Relaxed structures: Fm-3m CaO(100) on Cmc21 Mg2PN3(100)

7 cells of CaO(100) on 3 of Mg2PN3(100), with [013] along [01-1]; the film is strained by +2.1% and −3.4% in the plane and +0.5% along its normal. The learned potential PET-MAD placed the film on the substrate, for up to three pairs of terminations. DFT then relaxed up to 6 Å on each side of the interface, with the rest of the substrate held and the rest of the film rigid, and the same atoms of each slab alone.

The interface (56 Ca, 48 Mg, 72 N, 56 O and 24 P atoms), relaxed in r2SCAN+rVV10:
256
Lattice="4.6866 5.6369 0 -9.3732 5.6369 0 0 0 50.4" pbc="T T F"
Mg -2.306 1.897 6.796
Mg -4.649 3.744 6.797
Mg 0.037 3.744 6.797
Mg -6.992 7.534 6.796
Mg -2.306 7.534 6.796
Mg -4.649 9.381 6.797
N -0.215 1.73 6.9
N -2.558 3.909 6.901
N 2.129 3.909 6.901
N -4.902 7.367 6.9
N -0.215 7.367 6.9
N -2.558 9.546 6.901
P 0.104 0.933 8.267
P -6.926 4.706 8.269
P -2.24 4.706 8.269
P 2.447 4.706 8.269
N -5.26 5.025 8.292
N -0.573 5.025 8.292
N 4.113 5.025 8.292
N -7.603 6.251 8.291
N -2.916 6.251 8.291
N 1.771 6.251 8.291
P -4.583 6.57 8.267
P 0.104 6.57 8.267
N -0.231 1.713 9.656
N -2.575 3.925 9.657
N 2.111 3.925 9.657
N -4.918 7.35 9.656
N -0.231 7.35 9.656
N -2.575 9.562 9.657
Mg -2.352 1.876 9.885
Mg -4.696 3.761 9.883
Mg -0.009 3.761 9.883
Mg -7.039 7.513 9.885
Mg -2.352 7.513 9.885
Mg -4.696 9.398 9.883
Mg -0.007 0.936 11.558
Mg -7.037 4.701 11.558
Mg -2.35 4.701 11.558
Mg 2.336 4.701 11.558
Mg -4.694 6.573 11.558
Mg -0.007 6.573 11.558
N -4.923 4.527 11.781
N -0.237 4.527 11.781
N -7.266 6.746 11.781
N -2.58 6.747 11.781
N 2.107 6.747 11.781
N -4.923 10.164 11.781
P -2.243 1.905 13.144
N -0.58 2.199 13.144
N -2.923 3.438 13.144
N 1.763 3.438 13.144
P -4.586 3.731 13.144
P 0.101 3.732 13.144
P -6.929 7.542 13.144
P -2.243 7.542 13.144
N -5.267 7.836 13.144
N -0.58 7.836 13.144
N -2.923 9.075 13.144
P -4.586 9.368 13.144
N -4.923 4.527 14.507
N -0.237 4.527 14.507
N -7.266 6.746 14.507
N -2.58 6.747 14.507
N 2.107 6.747 14.507
N -4.923 10.164 14.507
Mg -0.007 0.936 14.729
Mg -7.037 4.701 14.729
Mg -2.35 4.701 14.729
Mg 2.336 4.701 14.729
Mg -4.694 6.573 14.729
Mg -0.007 6.573 14.729
Mg -2.35 1.882 16.408
Mg -4.694 3.755 16.408
Mg -0.007 3.755 16.408
Mg -7.037 7.519 16.408
Mg -2.35 7.519 16.408
Mg -4.694 9.392 16.408
N -0.237 1.709 16.63
N -2.58 3.928 16.63
N 2.107 3.928 16.63
N -4.923 7.346 16.63
N -0.237 7.346 16.63
N -2.58 9.565 16.63
P 0.101 0.913 17.993
P -6.929 4.724 17.993
P -2.243 4.724 17.993
P 2.444 4.724 17.993
N -5.267 5.017 17.993
N -0.58 5.017 17.993
N 4.107 5.017 17.993
N -7.61 6.257 17.993
N -2.923 6.257 17.993
N 1.763 6.257 17.993
P -4.586 6.55 17.993
P 0.101 6.55 17.993
N -0.237 1.709 19.356
N -2.58 3.928 19.356
N 2.107 3.928 19.356
N -4.923 7.346 19.356
N -0.237 7.346 19.356
N -2.58 9.565 19.356
Mg -2.36 1.884 19.575
Mg -4.716 3.758 19.585
Mg -0.016 3.768 19.601
Mg -7.024 7.513 19.584
Mg -2.365 7.518 19.583
Mg -4.686 9.381 19.584
Mg 0.048 0.907 21.205
Mg -2.392 4.726 21.214
Mg 2.367 4.703 21.246
Mg -7.059 4.645 21.321
Mg -4.766 6.573 21.299
Mg -0.007 6.606 21.268
N -4.94 4.529 21.471
N -0.246 4.58 21.516
N -7.214 6.704 21.475
N 2.075 6.744 21.466
N -2.585 6.769 21.5
N -4.896 10.097 21.542
N -0.61 2.242 22.7
P -2.281 1.949 22.804
N 1.825 3.4 22.762
N -2.952 3.486 22.82
P 0.196 3.716 22.815
P -4.639 3.813 22.899
P -6.973 7.457 22.907
P -2.172 7.518 22.877
N -0.539 7.874 22.871
P -4.625 9.272 22.936
N -5.276 7.717 23.011
N -2.95 9.004 22.982
Mg -0.213 0.83 24.073
Mg -2.003 4.645 24.1
N -5.046 4.627 24.226
N -2.302 6.627 24.234
N -7.566 6.71 24.191
N 2.155 6.821 24.217
N 0.013 4.454 24.259
N -5.01 10.074 24.284
Mg 2.313 4.765 24.413
Mg -7.25 4.735 24.537
Mg -4.315 6.537 24.54
Mg -0.064 6.517 24.507
O -3.931 6.926 26.633
Ca -5.175 8.994 26.637
O -2.985 10.128 26.636
O 2.836 5.255 26.743
O -0.372 6.222 26.662
Ca -1.709 8.124 26.685
Ca 0.795 4.075 26.82
Ca 1.717 7.356 26.751
Ca 0.378 0.928 26.896
O -1.107 2.924 27.003
Ca -2.488 4.92 26.982
Ca -5.77 5.682 26.954
O -4.371 3.679 27.057
O -7.121 7.779 27.054
O 0.265 0.85 29.196
O 0.884 4.143 29.243
O -2.428 4.97 29.226
Ca 2.912 5.3 29.174
Ca -0.389 6.15 29.202
Ca -3.796 6.967 29.22
O -1.793 8.117 29.164
O -5.07 8.961 29.212
Ca -3.095 10.126 29.22
Ca -1.091 2.888 29.271
Ca -4.438 3.666 29.264
O -5.775 5.711 29.255
O 1.61 7.301 29.256
Ca -7.098 7.771 29.261
Ca 0.25 0.889 31.626
O -1.089 2.902 31.626
O -4.437 3.708 31.626
Ca 0.919 4.11 31.626
Ca -2.428 4.916 31.626
O 2.928 5.318 31.626
Ca -5.776 5.721 31.626
O -0.419 6.124 31.626
O -3.767 6.929 31.626
Ca 1.589 7.332 31.626
O -7.115 7.734 31.626
Ca -1.758 8.137 31.626
Ca -5.106 8.942 31.626
O -3.098 10.15 31.626
O 0.25 0.889 34.035
Ca -1.089 2.902 34.035
Ca -4.437 3.708 34.035
O 0.919 4.11 34.035
O -2.428 4.916 34.035
Ca 2.928 5.318 34.035
O -5.776 5.721 34.035
Ca -0.419 6.124 34.035
Ca -3.767 6.929 34.035
O 1.589 7.332 34.035
Ca -7.115 7.734 34.035
O -1.758 8.137 34.035
O -5.106 8.942 34.035
Ca -3.098 10.15 34.035
Ca 0.25 0.889 36.445
O -1.089 2.902 36.445
O -4.437 3.708 36.445
Ca 0.919 4.11 36.445
Ca -2.428 4.916 36.445
O 2.928 5.318 36.445
Ca -5.776 5.721 36.445
O -0.419 6.124 36.445
O -3.767 6.929 36.445
Ca 1.589 7.332 36.445
O -7.115 7.734 36.445
Ca -1.758 8.137 36.445
Ca -5.106 8.942 36.445
O -3.098 10.15 36.445
O 0.25 0.889 38.855
Ca -1.089 2.902 38.855
Ca -4.437 3.708 38.855
O 0.919 4.11 38.855
O -2.428 4.916 38.855
Ca 2.928 5.318 38.855
O -5.776 5.721 38.855
Ca -0.419 6.124 38.855
Ca -3.767 6.929 38.855
O 1.589 7.332 38.855
Ca -7.115 7.734 38.855
O -1.758 8.137 38.855
O -5.106 8.942 38.855
Ca -3.098 10.15 38.855
O -1.09 2.903 41.241
O -4.437 3.709 41.241
O 2.927 5.319 41.241
O -0.42 6.125 41.241
O -3.768 6.93 41.241
O -7.116 7.735 41.241
O -3.098 10.151 41.241
Ca 0.249 0.889 41.253
Ca 0.919 4.11 41.253
Ca -2.429 4.916 41.253
Ca -5.776 5.721 41.253
Ca 1.589 7.331 41.253
Ca -1.759 8.137 41.253
Ca -5.107 8.942 41.253
O 0.25 0.888 43.593
Ca -1.089 2.901 43.629
Ca -4.437 3.707 43.629
O 0.919 4.109 43.593
O -2.428 4.914 43.593
Ca 2.928 5.317 43.629
O -5.776 5.719 43.593
Ca -0.42 6.122 43.629
Ca -3.767 6.928 43.629
O 1.589 7.33 43.593
Ca -7.115 7.733 43.629
O -1.759 8.135 43.593
O -5.106 8.94 43.593
Ca -3.098 10.149 43.629

The strained slab of Fm-3m CaO(100) alone (56 Ca and 56 O atoms), relaxed in r2SCAN+rVV10:
112
Lattice="4.6866 5.6369 0 -9.3732 5.6369 0 0 0 30.24" pbc="T T F"
Ca 0.243 0.867 6.742
Ca 0.913 4.088 6.742
Ca -2.435 4.893 6.742
Ca -5.782 5.699 6.742
Ca 1.582 7.309 6.742
Ca -1.765 8.114 6.742
Ca -5.113 8.92 6.742
O -1.096 2.88 6.765
O -4.443 3.685 6.765
O 2.921 5.296 6.765
O -0.426 6.101 6.765
O -3.774 6.907 6.765
O -7.121 7.712 6.765
O -3.104 10.128 6.765
O 0.243 0.867 9.101
Ca -1.096 2.88 9.111
Ca -4.443 3.686 9.111
O 0.913 4.088 9.101
O -2.435 4.894 9.101
Ca 2.921 5.296 9.111
O -5.782 5.699 9.101
Ca -0.426 6.101 9.111
Ca -3.774 6.907 9.111
O 1.582 7.309 9.101
Ca -7.121 7.712 9.111
O -1.765 8.115 9.101
O -5.113 8.92 9.101
Ca -3.104 10.128 9.111
Ca 0.243 0.868 11.506
O -1.095 2.881 11.506
O -4.443 3.686 11.506
Ca 0.913 4.089 11.506
Ca -2.435 4.894 11.506
O 2.922 5.297 11.506
Ca -5.782 5.699 11.506
O -0.426 6.102 11.506
O -3.774 6.907 11.506
Ca 1.582 7.31 11.506
O -7.121 7.713 11.506
Ca -1.765 8.115 11.506
Ca -5.113 8.92 11.506
O -3.104 10.128 11.506
O 0.243 0.868 13.915
Ca -1.095 2.881 13.915
Ca -4.443 3.686 13.915
O 0.913 4.089 13.915
O -2.435 4.894 13.915
Ca 2.922 5.297 13.915
O -5.782 5.699 13.915
Ca -0.426 6.102 13.915
Ca -3.774 6.907 13.915
O 1.582 7.31 13.915
Ca -7.121 7.713 13.915
O -1.765 8.115 13.915
O -5.113 8.92 13.915
Ca -3.104 10.128 13.915
Ca 0.243 0.868 16.325
O -1.095 2.881 16.325
O -4.443 3.686 16.325
Ca 0.913 4.089 16.325
Ca -2.435 4.894 16.325
O 2.922 5.297 16.325
Ca -5.782 5.699 16.325
O -0.426 6.102 16.325
O -3.774 6.907 16.325
Ca 1.582 7.31 16.325
O -7.121 7.713 16.325
Ca -1.765 8.115 16.325
Ca -5.113 8.92 16.325
O -3.104 10.128 16.325
O 0.243 0.868 18.735
Ca -1.095 2.881 18.735
Ca -4.443 3.686 18.735
O 0.913 4.089 18.735
O -2.435 4.894 18.735
Ca 2.922 5.297 18.735
O -5.782 5.699 18.735
Ca -0.426 6.102 18.735
Ca -3.774 6.907 18.735
O 1.582 7.31 18.735
Ca -7.121 7.713 18.735
O -1.765 8.115 18.735
O -5.113 8.92 18.735
Ca -3.104 10.128 18.735
Ca 0.243 0.868 21.133
O -1.096 2.882 21.121
O -4.444 3.687 21.121
Ca 0.912 4.089 21.133
Ca -2.435 4.894 21.133
O 2.921 5.298 21.121
Ca -5.783 5.699 21.133
O -0.427 6.103 21.121
O -3.775 6.908 21.121
Ca 1.582 7.31 21.133
O -7.122 7.713 21.121
Ca -1.766 8.115 21.133
Ca -5.113 8.92 21.133
O -3.105 10.129 21.121
O 0.243 0.866 23.473
Ca -1.096 2.88 23.509
Ca -4.443 3.685 23.509
O 0.913 4.087 23.473
O -2.435 4.892 23.473
Ca 2.921 5.295 23.509
O -5.782 5.697 23.473
Ca -0.426 6.101 23.509
Ca -3.774 6.906 23.509
O 1.582 7.308 23.473
Ca -7.121 7.711 23.509
O -1.765 8.113 23.473
O -5.113 8.918 23.473
Ca -3.104 10.127 23.509
